Relaxed surfaces of BaSrPt2O6 (Pmmn)

Miller indices refer to the conventional cell with roughly a = 3.3 Å, b = 7.7 Å, c = 10.8 Å. A slab's termination, or an adsorbate's site, needn't be the most stable one. Unless it was free, the lattice is the bulk crystal's, which may come from another functional.

A (021) slab (12 Ba, 72 O, 24 Pt and 12 Sr atoms), relaxed in r2SCAN:
120
Lattice="6.4772 0 0 0 22.4518 0 0 0 26.6131" pbc="T T F"
Ba 0.804 12.411 7.93
Ba 2.43 1.025 7.952
O 2.433 6.302 8.146
O 5.673 6.325 8.173
O 2.436 17.721 8.677
O 5.648 17.722 8.684
O 2.372 10.723 8.758
O 5.722 10.717 8.759
O 2.394 15.223 8.829
O 5.688 15.223 8.833
Pt 0.813 5.296 8.866
Pt 4.057 5.298 8.868
Pt 0.801 16.491 8.891
Pt 4.04 16.465 8.885
O 2.427 21.299 9.045
O 5.666 21.232 9.082
O 2.434 4.085 9.288
O 5.67 4.155 9.358
Sr 2.424 8.344 9.614
Sr 5.671 8.344 9.648
Sr 0.803 19.576 9.636
Sr 4.05 19.571 9.638
O 0.836 1.011 9.91
O 4.021 1.011 9.911
O 0.819 6.645 10.365
O 4.035 6.649 10.357
O 0.808 12.429 10.482
O 4.048 12.418 10.487
Pt 5.667 -0.001 10.644
Pt 2.44 11.176 10.677
Pt 5.655 11.175 10.677
Pt 2.428 22.444 10.724
O 4.046 9.91 10.834
O 0.811 9.9 10.859
O 0.812 16.312 10.865
O 4.052 16.313 10.862
Ba 0.805 3.232 11.406
Ba 4.055 3.231 11.408
Ba 2.44 14.33 11.441
Ba 5.657 14.332 11.448
O 0.793 21.4 11.408
O 4.064 21.401 11.409
O 2.428 18.733 11.575
O 5.669 18.731 11.578
O 2.43 1.363 12.242
O 5.668 1.372 12.221
O 2.431 7.76 12.263
O 5.665 7.76 12.263
Pt 0.81 17.692 12.324
Pt 4.048 17.693 12.322
O 2.429 5.204 12.443
O 5.667 5.205 12.447
Pt 0.81 6.485 12.378
Pt 4.047 6.488 12.366
O 2.433 11.298 12.754
O 5.663 11.297 12.754
O 2.43 16.644 13.067
O 5.667 16.648 13.076
Sr 0.81 9.539 13.335
Sr 4.048 9.554 13.323
Sr 2.429 20.731 13.29
Sr 5.667 20.746 13.278
O 0.811 13.636 13.537
O 4.047 13.641 13.546
O 0.815 18.987 13.859
O 4.044 18.987 13.859
Pt 2.43 1.345 14.247
Pt 5.667 1.348 14.235
O 0.81 2.628 14.167
O 4.048 2.629 14.171
O 0.812 0.073 14.35
Pt 2.43 12.591 14.291
Pt 5.667 12.593 14.29
O 4.047 0.073 14.35
O 0.809 6.461 14.392
O 4.048 6.47 14.371
O 0.809 11.554 15.035
O 4.049 11.552 15.038
Ba 2.422 4.602 15.205
Ba 5.673 4.601 15.207
O 2.414 8.884 15.204
O 5.684 8.884 15.205
Ba 0.82 15.953 15.165
Ba 4.037 15.955 15.172
O 5.665 13.973 15.748
O 2.425 13.972 15.752
O 2.431 20.375 15.779
O 5.666 20.385 15.754
Pt 4.049 7.841 15.889
Pt 0.822 19.11 15.936
Pt 4.038 19.109 15.936
Pt 0.81 7.834 15.969
O 2.429 17.866 16.126
O 5.669 17.855 16.131
O 5.658 1.188 16.248
O 2.442 1.184 16.256
O 2.456 6.822 16.702
O 5.641 6.822 16.703
Sr 2.428 10.713 16.975
Sr 5.674 10.709 16.978
Sr 0.807 21.941 16.965
Sr 4.053 21.94 16.999
O 0.807 3.678 17.255
O 4.043 3.748 17.325
O 0.812 9.053 17.531
O 4.05 8.985 17.568
Pt 2.42 2.535 17.745
Pt 5.664 2.537 17.747
Pt 2.438 13.819 17.728
Pt 5.676 13.793 17.722
O 0.789 15.062 17.781
O 4.083 15.062 17.784
O 0.83 12.563 17.929
O 4.042 12.564 17.936
O 0.755 19.568 17.854
O 4.105 19.562 17.856
O 0.804 1.508 18.44
O 4.045 1.531 18.468
Ba 4.048 6.808 18.661
Ba 5.673 17.874 18.683

A (103) slab (10 Ba, 60 O, 20 Pt and 10 Sr atoms), relaxed in r2SCAN:
100
Lattice="7.6564 0 0 0 14.3445 0 0 0 26.5553" pbc="T T F"
Ba 1.914 7.503 7.787
Sr 1.914 0.116 7.956
O 1.914 2.587 8.028
O 0.275 4.941 8.15
O 3.553 4.941 8.15
O 1.914 10.02 8.117
O 0.289 12.318 8.298
O 3.539 12.318 8.298
Pt 0.033 3.061 8.608
Pt 3.795 3.061 8.608
Ba 5.742 6.309 8.709
Pt 0.035 10.447 8.722
Pt 3.793 10.447 8.722
O 5.742 3.645 8.832
O 4.087 0.996 8.859
O 7.398 0.996 8.859
O 4.095 8.373 8.928
O 7.39 8.373 8.928
Sr 5.742 13.471 8.881
O 5.742 11.012 9.049
Ba 1.914 5.083 10.225
Sr 1.914 12.238 10.336
O 1.914 0.294 10.365
O 1.914 7.67 10.385
O 0.322 2.75 10.544
O 3.506 2.75 10.544
O 0.308 10.11 10.661
O 3.52 10.11 10.661
Pt 3.831 0.777 10.881
Pt 7.653 0.777 10.881
Pt 3.833 8.128 10.947
Pt 7.651 8.128 10.947
O 4.157 13.142 11.224
O 7.327 13.142 11.224
O 5.742 1.353 11.296
O 4.166 6.156 11.262
O 7.319 6.156 11.262
Ba 5.742 4.053 11.416
O 5.742 8.691 11.411
Sr 5.742 11.191 11.484
Ba 1.914 2.814 12.712
Sr 1.914 9.981 12.731
O 1.914 5.43 12.828
O 1.914 12.427 12.771
O 0.321 0.608 12.924
O 3.507 0.608 12.924
O 0.32 7.951 12.99
O 3.508 7.951 12.99
Pt 0.001 5.95 13.301
Pt 3.828 5.95 13.301
Pt -0.001 12.954 13.254
Pt 3.829 12.954 13.254
O 4.149 3.952 13.632
O 7.335 3.952 13.632
O 4.148 10.953 13.566
O 7.336 10.953 13.566
O 5.742 13.474 13.727
Ba 5.742 1.745 13.844
O 5.742 6.477 13.785
Sr 5.742 8.923 13.824
Ba 1.914 0.507 15.14
Sr 1.914 7.712 15.071
O 1.914 10.213 15.144
O 1.914 3.206 15.26
O 0.329 5.761 15.331
O 3.499 5.761 15.331
O 0.337 12.748 15.294
O 3.491 12.748 15.294
Pt 0.005 10.776 15.608
Pt 3.823 10.776 15.608
Pt 0.003 3.782 15.674
Pt 3.825 3.782 15.674
O 4.136 8.794 15.894
O 7.348 8.794 15.894
O 4.15 1.809 16.012
O 7.334 1.809 16.012
O 5.742 4.265 16.19
Sr 5.742 6.666 16.219
O 5.742 11.234 16.17
Ba 5.742 13.821 16.33
O 1.914 7.892 17.506
O 0.267 10.53 17.627
O 3.562 10.53 17.627
O 1.914 0.914 17.723
O 0.259 3.563 17.696
O 3.57 3.563 17.696
Sr 1.914 5.433 17.674
Pt 3.863 8.457 17.834
Pt 7.621 8.457 17.834
Ba 1.914 12.595 17.847
Pt 3.862 1.498 17.948
Pt 7.623 1.498 17.948
O 4.118 6.586 18.257
O 7.367 6.586 18.257
O 5.742 8.884 18.438
O 4.104 13.962 18.405
O 7.381 13.962 18.405
O 5.742 1.972 18.527
Sr 5.742 4.443 18.599
Ba 5.742 11.401 18.768

A (113) slab (10 Ba, 60 O, 20 Pt and 10 Sr atoms), relaxed in r2SCAN with the first 34 atoms held:
100
Lattice="8.3132 0 0 3.7851 13.8361 0 0 0 28.1732" pbc="T T F"
Pt 6.108 6.762 11.877
O 7.868 5.738 11.986
O 7.07 11.699 11.987
O 5.179 4.936 12.12
O 8.074 0.713 12.45
O 9.965 7.788 12.582
Pt 11.526 12.561 12.885
Pt 9.629 5.798 13.014
O 11.19 10.572 13.316
O 9.295 3.81 13.448
O 7.662 13.423 13.778
O 5.772 6.661 13.911
O 4.973 12.622 13.912
O 3.081 5.862 14.047
Pt 6.734 11.598 14.021
Ba 1.819 1.316 14.103
Ba 5.976 1.278 14.071
Sr 3.712 8.224 14.094
Sr 7.868 8.207 14.079
O 8.499 10.569 14.127
Pt 4.846 4.833 14.152
O 6.606 3.809 14.261
O 5.808 9.77 14.262
O 3.918 3.007 14.395
O 10.597 12.62 14.725
O 8.703 5.859 14.857
Pt 10.264 10.632 15.16
Pt 8.367 3.869 15.289
O 9.928 8.642 15.591
O 8.034 1.881 15.723
O 6.4 11.494 16.053
O 4.51 4.732 16.186
O 3.712 10.693 16.187
Pt 5.472 9.669 16.296
O 4.028 1.729 7.986
O 2.598 4.169 8.699
Pt 2.436 2.28 8.791
O 1.643 0.469 8.926
Pt 5.53 1.513 9.125
O 6.173 3.398 9.102
Ba 4.659 5.387 9.184
Ba 8.675 5.33 9.357
O 5.838 9.846 9.425
O 8.39 10.497 9.394
Sr 6.542 12.16 9.404
Sr 10.44 12.068 9.495
O 7.228 0.638 9.707
O 9.21 7.814 9.716
O 8.482 13.552 9.742
Pt 7.462 8.841 9.761
O 6.502 6.988 9.858
O 0.933 2.578 10.148
O 2.867 9.672 10.394
Pt 0.663 0.616 10.637
Pt 2.535 7.827 10.814
O 4.134 12.472 11.016
O 2.231 5.786 11.173
O 2.456 0.709 11.579
Ba 7.138 3.173 11.634
Ba 3.099 3.34 11.728
O 7.044 8.564 11.682
Sr 4.969 10.181 11.674
O 4.986 1.556 11.782
O 4.358 7.821 11.781
Sr 9.151 10.237 11.841
O 9.784 12.56 11.839
Pt 8.007 13.555 11.768
O 1.795 3.871 16.335
Sr 2.429 6.193 16.332
O 2.809 1.039 16.391
Pt 3.572 2.875 16.405
O 7.222 8.61 16.392
Ba 8.481 13.09 16.445
Sr 6.611 6.25 16.499
O 4.536 7.867 16.492
Ba 4.441 13.258 16.54
O 5.339 1.885 16.594
O 9.349 10.644 17
O 7.446 3.958 17.157
Pt 9.045 8.603 17.359
Pt 7.132 1.979 17.537
O 8.713 6.759 17.779
O 6.862 0.017 18.025
O 5.078 9.443 18.315
O 3.097 2.879 18.431
Pt 4.117 7.59 18.413
O 0.567 1.956 18.466
O 2.37 8.617 18.457
Sr 9.453 4.363 18.678
O 5.741 6.585 18.748
Sr 5.037 4.271 18.769
O 3.19 5.934 18.779
Ba 11.217 11.1 18.816
Pt 2.264 1.082 19.048
Ba 6.921 11.043 18.989
O 5.406 13.033 19.071
O 6.152 2.125 19.247
Pt 5.359 0.315 19.382
O 8.982 12.262 19.474
O 3.767 0.866 20.188

A (113) slab (10 Ba, 60 O, 20 Pt and 10 Sr atoms), relaxed in r2SCAN with the first 34 atoms held:
100
Lattice="8.3132 0 0 3.7851 13.8361 0 0 0 28.1732" pbc="T T F"
Pt 6.108 6.762 11.877
O 7.868 5.738 11.986
O 7.07 11.699 11.987
O 5.179 4.936 12.12
O 8.074 0.713 12.45
O 9.965 7.788 12.582
Pt 11.526 12.561 12.885
Pt 9.629 5.798 13.014
O 11.19 10.572 13.316
O 9.295 3.81 13.448
O 7.662 13.423 13.778
O 5.772 6.661 13.911
O 4.973 12.622 13.912
O 3.081 5.862 14.047
Pt 6.734 11.598 14.021
Ba 1.819 1.316 14.103
Ba 5.976 1.278 14.071
Sr 3.712 8.224 14.094
Sr 7.868 8.207 14.079
O 8.499 10.569 14.127
Pt 4.846 4.833 14.152
O 6.606 3.809 14.261
O 5.808 9.77 14.262
O 3.918 3.007 14.395
O 10.597 12.62 14.725
O 8.703 5.859 14.857
Pt 10.264 10.632 15.16
Pt 8.367 3.869 15.289
O 9.928 8.642 15.591
O 8.034 1.881 15.723
O 6.4 11.494 16.053
O 4.51 4.732 16.186
O 3.712 10.693 16.187
Pt 5.472 9.669 16.296
O 4.037 1.8 8.163
O 2.498 4.186 8.642
Pt 2.316 2.288 8.752
O 1.58 0.472 8.878
Ba 4.533 5.468 9.211
Ba 8.631 5.381 9.343
O 5.92 3.436 9.402
O 5.799 9.843 9.417
O 8.353 10.505 9.383
Sr 6.473 12.145 9.36
Pt 5.4 1.504 9.452
Sr 10.459 12.037 9.499
O 7.245 0.613 9.648
O 9.199 7.826 9.707
O 8.438 13.456 9.747
Pt 7.437 8.847 9.751
O 6.477 6.984 9.856
O 0.876 2.588 10.119
O 2.857 9.677 10.395
Pt 0.655 0.608 10.64
Pt 2.526 7.83 10.808
O 4.148 12.471 11.027
O 2.219 5.775 11.162
O 5.141 1.466 11.471
O 2.494 0.739 11.584
Ba 7.216 3.248 11.697
Ba 3.114 3.358 11.68
O 7.038 8.564 11.678
Sr 4.96 10.17 11.675
O 4.355 7.816 11.782
Sr 9.144 10.209 11.836
O 9.798 12.507 11.817
Pt 8.01 13.495 11.751
Sr 2.436 6.221 16.337
Pt 3.569 2.935 16.422
O 1.782 3.924 16.356
O 7.225 8.615 16.391
Sr 6.62 6.261 16.498
O 4.541 7.867 16.496
Ba 8.466 13.072 16.493
Ba 4.363 13.183 16.476
O 5.3 1.855 16.589
O 2.653 1.128 16.703
O 9.361 10.655 17.012
O 7.431 3.96 17.147
Pt 9.053 8.601 17.365
Pt 7.14 1.986 17.533
O 8.723 6.754 17.778
O 6.919 0.007 18.054
O 5.102 9.447 18.317
O 3.142 2.975 18.427
Pt 4.143 7.583 18.422
O 0.549 1.981 18.525
O 2.38 8.605 18.466
Pt 2.395 1.09 18.721
Sr 9.434 4.394 18.674
Sr 5.106 4.285 18.813
O 3.226 5.926 18.79
O 5.78 6.588 18.756
Ba 11.262 11.05 18.83
O 5.66 12.995 18.771
Ba 7.047 10.962 18.962
O 6.215 2.123 19.295
Pt 5.479 0.307 19.422
O 9.082 12.244 19.531
O 3.758 0.794 20.011

A (122) slab (10 Ba, 60 O, 20 Pt and 10 Sr atoms), relaxed in r2SCAN with the first 40 atoms held:
100
Lattice="10.0287 0 0 4.1835 11.6542 0 0 0 27.5262" pbc="T T F"
O 7.445 1.931 11.704
O 4.692 2.492 11.737
O 5.569 10.709 11.722
Sr 3.646 0.309 12.079
Ba 10.752 6.169 12.094
Pt 4.278 9.15 12.128
Pt 9.289 9.152 12.125
O 9.706 3.785 12.343
O 6.954 4.348 12.378
O 2.986 7.596 12.535
O 2.429 4.172 12.753
O 8.49 7.42 12.91
O 5.738 7.983 12.944
Pt 1.137 2.618 13.159
Pt 6.155 2.616 13.162
Ba 4.692 5.599 13.193
Sr 11.798 11.459 13.208
O 9.875 1.059 13.566
O 10.752 9.275 13.55
O 7.999 9.836 13.583
O 5.354 0.882 13.943
O 2.6 1.443 13.976
O 3.477 9.66 13.96
Ba 8.66 5.12 14.333
Sr 5.738 10.914 14.318
Pt 7.197 8.103 14.364
Pt 12.215 8.101 14.367
O 7.615 2.736 14.582
O 4.863 3.299 14.617
O 10.923 6.547 14.773
O 10.366 3.123 14.992
O 6.398 6.371 15.148
O 3.646 6.934 15.183
Pt 4.063 1.567 15.401
Pt 9.074 1.568 15.398
Ba 2.6 4.55 15.432
Sr 9.706 10.41 15.447
O 7.784 0.01 15.805
O 8.66 8.226 15.789
O 5.907 8.787 15.822
O 11.417 9.26 8.275
O 5.775 6.282 8.43
Ba 9.21 8.035 8.489
Sr 2.175 1.758 8.598
O 10.971 6.414 8.631
Ba 3.283 7.368 8.874
O 5.151 11.417 8.95
O 2.23 4.148 9.129
Pt 5.573 4.563 9.061
O 7.893 0.052 9.239
O 4.314 2.953 9.254
Pt 10.467 4.7 9.291
O 6.948 3.348 9.383
O 7.754 11.625 9.46
O 9.581 3.022 9.607
Sr 5.881 1.16 9.786
O 8.722 5.404 10.02
Pt 11.457 10.015 9.968
Pt 6.396 10.33 9.96
O 5.022 8.78 10.266
O 4.254 5.285 10.403
O 7.936 9.114 10.604
Sr 9.673 0.776 10.706
O 10.518 8.349 10.739
Pt 3.25 3.591 10.846
Pt 8.215 3.634 10.941
Ba 6.776 6.884 10.884
O 1.963 2.051 11.29
O 12.834 10.32 11.412
O 10.184 10.836 11.416
O 0.518 0.399 16.114
O 7.352 11.537 16.111
O 11.389 8.668 16.236
Ba 6.576 3.835 16.643
Pt 5.137 7.085 16.585
Pt 10.103 7.128 16.68
O 2.834 2.37 16.787
Sr 3.679 9.943 16.82
O 5.416 1.605 16.922
O 9.098 5.434 17.123
O 8.33 1.939 17.26
O 4.63 5.314 17.506
Pt 6.957 0.389 17.566
Pt 1.896 0.704 17.558
Sr 7.471 9.559 17.74
O 3.771 7.697 17.92
O 6.404 7.371 18.143
O 9.781 10.748 18.067
Pt 2.885 6.018 18.235
O 9.038 7.766 18.272
O 5.459 10.667 18.287
O 11.122 6.57 18.397
Pt 7.779 6.156 18.466
O 12.385 10.955 18.577
Ba 10.069 3.351 18.652
O 2.381 4.305 18.896
Sr 11.178 8.96 18.928
Ba 4.142 2.683 19.037
O 7.577 4.437 19.096
O 1.935 1.459 19.251

A (122) slab (10 Ba, 60 O, 20 Pt and 10 Sr atoms), relaxed in r2SCAN with the first 40 atoms held:
100
Lattice="10.0287 0 0 4.1835 11.6542 0 0 0 27.5262" pbc="T T F"
O 7.445 1.931 11.704
O 4.692 2.492 11.737
O 5.569 10.709 11.722
Sr 3.646 0.309 12.079
Ba 10.752 6.169 12.094
Pt 4.278 9.15 12.128
Pt 9.289 9.152 12.125
O 9.706 3.785 12.343
O 6.954 4.348 12.378
O 2.986 7.596 12.535
O 2.429 4.172 12.753
O 8.49 7.42 12.91
O 5.738 7.983 12.944
Pt 1.137 2.618 13.159
Pt 6.155 2.616 13.162
Ba 4.692 5.599 13.193
Sr 11.798 11.459 13.208
O 9.875 1.059 13.566
O 10.752 9.275 13.55
O 7.999 9.836 13.583
O 5.354 0.882 13.943
O 2.6 1.443 13.976
O 3.477 9.66 13.96
Ba 8.66 5.12 14.333
Sr 5.738 10.914 14.318
Pt 7.197 8.103 14.364
Pt 12.215 8.101 14.367
O 7.615 2.736 14.582
O 4.863 3.299 14.617
O 10.923 6.547 14.773
O 10.366 3.123 14.992
O 6.398 6.371 15.148
O 3.646 6.934 15.183
Pt 4.063 1.567 15.401
Pt 9.074 1.568 15.398
Ba 2.6 4.55 15.432
Sr 9.706 10.41 15.447
O 7.784 0.01 15.805
O 8.66 8.226 15.789
O 5.907 8.787 15.822
O 11.407 9.263 8.269
O 5.797 6.28 8.43
Ba 9.24 7.961 8.51
Sr 2.189 1.721 8.568
O 11.063 6.418 8.756
Ba 3.332 7.412 8.82
O 5.154 11.396 8.956
O 2.201 4.072 9.116
Pt 5.568 4.559 9.058
O 7.896 0.044 9.235
O 4.314 2.942 9.249
Pt 10.465 4.691 9.3
O 6.946 3.35 9.384
O 7.763 11.611 9.464
O 9.57 3.005 9.6
Sr 5.885 1.16 9.789
O 8.727 5.411 10.023
Pt 11.454 10.014 9.967
Pt 6.407 10.315 9.966
O 5.029 8.776 10.273
O 4.229 5.28 10.373
O 7.941 9.101 10.605
Sr 9.684 0.781 10.707
O 10.515 8.357 10.749
Pt 3.24 3.579 10.835
Pt 8.216 3.633 10.939
Ba 6.773 6.872 10.889
O 1.962 2.04 11.296
O 12.839 10.321 11.407
O 10.184 10.833 11.415
O 0.514 0.398 16.119
O 7.352 11.54 16.111
O 11.391 8.678 16.23
Ba 6.58 3.847 16.637
Pt 5.136 7.086 16.587
Pt 10.112 7.14 16.691
O 2.838 2.361 16.778
Sr 3.669 9.938 16.819
O 5.412 1.618 16.922
O 9.124 5.439 17.153
O 8.324 1.943 17.253
O 4.625 5.308 17.504
Pt 6.945 0.404 17.56
Pt 1.898 0.705 17.56
Sr 7.468 9.558 17.737
O 3.783 7.713 17.926
O 6.406 7.369 18.143
O 9.772 10.762 18.062
Pt 2.887 6.027 18.227
O 9.038 7.777 18.277
O 5.456 10.675 18.291
O 11.151 6.646 18.411
Pt 7.784 6.159 18.468
O 12.381 10.977 18.57
Ba 10.02 3.307 18.706
O 2.289 4.301 18.771
Ba 4.112 2.757 19.016
Sr 11.163 8.998 18.958
O 7.556 4.439 19.096
O 1.946 1.455 19.257

A (102) slab (8 Ba, 48 O, 16 Pt and 8 Sr atoms), relaxed in r2SCAN:
80
Lattice="7.6564 0 0 0 12.3823 0 0 0 27.034" pbc="T T F"
O 0.158 6.264 7.906
O 3.671 6.264 7.906
Ba 5.742 7.647 8.232
O 1.914 4.039 8.319
Sr 1.914 1.595 8.722
Pt 0.025 4.587 8.805
Pt 3.803 4.587 8.805
O 5.742 5.196 9.038
O 0.297 12.003 9.444
O 3.531 12.003 9.444
O 4.075 2.629 9.461
O 7.41 2.629 9.461
Ba 1.914 7.2 9.636
O 1.914 9.747 9.656
Sr 5.742 0.84 9.813
Pt 0.041 10.233 10.176
Pt 3.787 10.233 10.176
O 5.742 10.826 10.388
O 0.311 4.689 10.751
O 3.517 4.689 10.751
O 4.153 8.236 10.766
O 7.331 8.236 10.766
O 1.914 2.249 11.067
Ba 5.742 6.167 11.413
Pt 3.835 2.821 11.478
Pt 7.65 2.821 11.478
Sr 1.914 12.272 11.501
O 5.742 3.456 11.798
O 4.165 0.948 12.191
O 7.319 0.948 12.191
O 0.303 10.25 12.195
O 3.525 10.25 12.195
O 1.914 7.797 12.344
Sr 5.742 11.434 12.75
Ba 1.914 5.231 12.77
Pt 0.007 8.357 12.812
Pt 3.822 8.357 12.812
O 5.742 8.977 13.184
O 0.313 3.05 13.506
O 3.515 3.05 13.506
O 4.141 6.467 13.528
O 7.343 6.467 13.528
O 1.914 0.54 13.85
Pt 3.835 1.16 14.222
Pt 7.65 1.16 14.222
Ba 5.742 4.286 14.264
Sr 1.914 10.466 14.284
O 5.742 1.72 14.69
O 0.337 8.57 14.843
O 3.491 8.57 14.843
O 4.132 11.65 14.839
O 7.353 11.65 14.839
O 1.914 6.061 15.236
Sr 5.742 9.628 15.533
Ba 1.914 3.35 15.621
Pt 0.006 6.696 15.555
Pt 3.822 6.696 15.555
O 5.742 7.268 15.967
O 0.325 1.282 16.268
O 3.503 1.282 16.268
O 4.139 4.829 16.283
O 7.346 4.829 16.283
O 1.914 11.073 16.646
Pt 3.87 11.666 16.858
Pt 7.615 11.666 16.858
Sr 1.914 8.678 17.221
Ba 5.742 2.317 17.398
O 5.742 12.153 17.378
O 0.247 6.888 17.573
O 3.582 6.888 17.573
O 4.125 9.896 17.59
O 7.359 9.896 17.59
O 1.914 4.321 17.996
Pt 3.853 4.93 18.229
Pt 7.631 4.93 18.229
Sr 5.742 7.922 18.312
O 5.742 5.478 18.715
Ba 1.914 1.871 18.802
O 3.986 3.253 19.128
O 7.499 3.253 19.128

A (111) slab (8 Ba, 48 O, 16 Pt and 8 Sr atoms), relaxed in r2SCAN:
80
Lattice="8.3132 0 0 1.2617 10.9664 0 0 0 27.2246" pbc="T T F"
O 3.741 2.403 8.011
O 1.962 6.316 8.026
O 1.312 1.602 8.089
Ba 9.314 8.812 8.205
O 3.425 8.469 8.274
Pt 7.896 1.409 8.608
Ba 5.514 9.645 8.93
Sr 0.782 4.515 9.027
O 6.934 5.568 8.953
O 6.313 0.34 9.073
Sr 5.068 4.125 9.185
Pt 3.217 6.845 9.345
Pt 2.795 1.681 9.403
O 7.516 8.129 9.771
O 6.949 2.587 9.861
O 4.99 7.398 10.215
O 2.247 0.033 10.527
O 4.385 2.053 10.513
O 2.853 5.14 10.495
Pt 6.712 6.51 10.677
Pt 6.085 1.105 10.931
O 1.636 2.376 10.964
O 2.364 7.622 10.96
O 8.53 5.634 11.134
O 7.916 0.323 11.244
O 5.809 4.903 11.647
O 6.409 10.565 11.853
Ba 8.553 8.937 12.008
Sr 7.895 3.483 12.115
Pt 1.96 6.043 12.149
Pt 1.319 0.789 12.204
Sr 3.701 3.495 12.234
Ba 4.344 8.981 12.172
O 6.418 7.277 12.597
O 5.787 1.941 12.755
O 3.698 6.546 13.079
O 3.055 1.267 13.16
O 1.598 4.45 13.378
Pt 5.494 5.71 13.515
O 2.241 10.157 13.463
Pt 4.823 0.388 13.71
O 0.407 1.648 13.847
O 1.026 6.908 13.761
O 7.263 4.832 14.064
O 7.882 10.52 14.146
O 4.531 4.158 14.47
O 5.162 9.789 14.628
Sr 6.617 2.603 14.991
Pt 0.686 5.31 15.02
Pt 0.045 0.056 15.075
Sr 2.423 2.615 15.11
Ba 7.236 8.084 15.053
Ba 3.026 8.129 15.217
O 5.171 6.5 15.372
O 4.509 1.196 15.577
O 2.402 5.776 15.98
O 1.788 0.465 16.09
O 8.682 3.723 16.261
Pt 4.233 4.993 16.294
O 9.215 9.444 16.265
Pt 4.867 10.555 16.548
O 7.465 0.959 16.729
O 5.933 4.046 16.712
O 8.071 6.066 16.698
O 6.59 9.667 17.009
O 3.369 3.512 17.364
O 4.064 8.936 17.453
Pt 7.523 4.418 17.821
Pt 8.362 10.22 17.879
Sr 5.25 1.974 18.04
Sr 1.223 1.584 18.197
O 4.005 5.758 18.152
O 3.384 0.531 18.271
Ba 6.065 7.421 18.294
Pt 2.422 4.69 18.616
Ba 2.265 8.253 19.02
O 8.154 8.596 18.951
O 0.692 4.497 19.136
O 6.577 3.696 19.214
O 1.304 10.749 19.199
